Relaxed structures from a DFT study of SiBrI adsorbed on Si-terminated Mo5Si3(110)

They can include metastable forms and reference structures, such as a clean host or a free molecule. Learned potentials proposed many of the starting structures, and made any amorphous part.

A slab (BrIMo30Si25), relaxed in rev-vdW-DF2 with the first 21 atoms held:
57
Lattice="10.0396 0 0 -0.743 10.012 0 0 0 25" pbc="T T F"
Si 9.141 0.834 6
Si 7.344 2.503 6
Si 5.547 4.172 6
Si 3.75 5.84 6
Si 1.953 7.509 6
Si 0.156 9.178 6
Mo 6.842 0.161 7.01
Mo 1.4 1.508 7.01
Mo 3.248 3.498 7.01
Mo 7.846 4.845 7.01
Mo -0.346 6.835 7.01
Mo 4.251 8.183 7.01
Si 4.121 0.834 7.129
Si 0.527 4.172 7.129
Si 6.973 7.509 7.129
Mo 8.93 2.409 8.058
Mo 5.758 2.597 8.058
Mo 5.335 5.746 8.058
Mo 2.164 5.935 8.058
Mo 1.741 9.083 8.058
Mo 8.61 9.272 8.058
Mo 5.002 0.017 9.426
Si 0.777 0.832 9.381
Si 7.464 0.837 9.38
Mo 3.24 1.653 9.426
Mo 1.41 3.352 9.419
Si 3.877 4.169 9.381
Si 7.23 4.182 9.404
Mo -0.358 4.994 9.437
Mo 7.858 6.687 9.437
Si 0.27 7.499 9.405
Si 3.623 7.512 9.38
Mo 6.089 8.329 9.419
Mo 8.94 2.43 10.732
Mo 5.754 2.593 10.724
Mo 5.357 5.759 10.732
Mo 2.144 5.922 10.731
Mo 1.745 9.088 10.724
Mo 8.598 9.25 10.732
Mo 6.836 0.155 11.735
Mo 1.404 1.514 11.736
Mo 3.241 3.494 11.736
Mo 4.257 8.189 11.735
Si 4.12 0.835 11.834
Si 0.55 4.151 11.806
Si 6.949 7.531 11.809
Mo 7.813 4.81 11.87
Mo -0.313 6.871 11.87
Si 9.14 0.833 12.747
Si 3.751 5.841 12.747
Si 7.345 2.47 12.774
Si 5.514 4.171 12.774
Si 1.985 7.511 12.774
Si 0.154 9.211 12.773
Si 8.768 5.843 13.935
Br 0.032 4.634 15.359
I 7.303 7.199 15.458

A slab (BrIMo30Si25), relaxed in rev-vdW-DF2 with the first 21 atoms held:
57
Lattice="10.0396 0 0 -0.743 10.012 0 0 0 25" pbc="T T F"
Si 9.141 0.834 6
Si 7.344 2.503 6
Si 5.547 4.172 6
Si 3.75 5.84 6
Si 1.953 7.509 6
Si 0.156 9.178 6
Mo 6.842 0.161 7.01
Mo 1.4 1.508 7.01
Mo 3.248 3.498 7.01
Mo 7.846 4.845 7.01
Mo -0.346 6.835 7.01
Mo 4.251 8.183 7.01
Si 4.121 0.834 7.129
Si 0.527 4.172 7.129
Si 6.973 7.509 7.129
Mo 8.93 2.409 8.058
Mo 5.758 2.597 8.058
Mo 5.335 5.746 8.058
Mo 2.164 5.935 8.058
Mo 1.741 9.083 8.058
Mo 8.61 9.272 8.058
Mo 5.006 0.018 9.412
Si 0.768 0.827 9.396
Si 7.491 0.831 9.382
Mo 3.231 1.651 9.422
Mo 1.408 3.344 9.422
Si 3.872 4.17 9.374
Si 7.234 4.157 9.379
Mo -0.353 4.994 9.412
Mo 7.851 6.688 9.431
Si 0.275 7.532 9.382
Si 3.61 7.522 9.379
Mo 6.089 8.324 9.431
Mo 5.737 2.583 10.728
Mo 5.355 5.767 10.73
Mo 2.152 5.912 10.728
Mo 8.947 2.425 10.766
Mo 1.756 9.102 10.766
Mo 8.591 9.252 10.792
Mo 6.769 0.148 11.705
Mo 3.263 3.513 11.723
Mo 7.844 4.851 11.729
Mo -0.353 6.761 11.705
Mo 4.258 8.181 11.729
Si 4.127 0.819 11.788
Mo 1.411 1.519 11.821
Si 0.512 4.176 11.788
Si 6.977 7.514 11.85
Si 9.027 0.839 12.801
Si 7.293 2.506 12.765
Si 5.538 4.178 12.769
Si 3.757 5.832 12.769
Si 1.959 7.459 12.765
Si 0.169 9.064 12.801
I 1.959 2.11 14.572
Si 0.188 0.202 14.697
Br 8.858 9.538 16.756
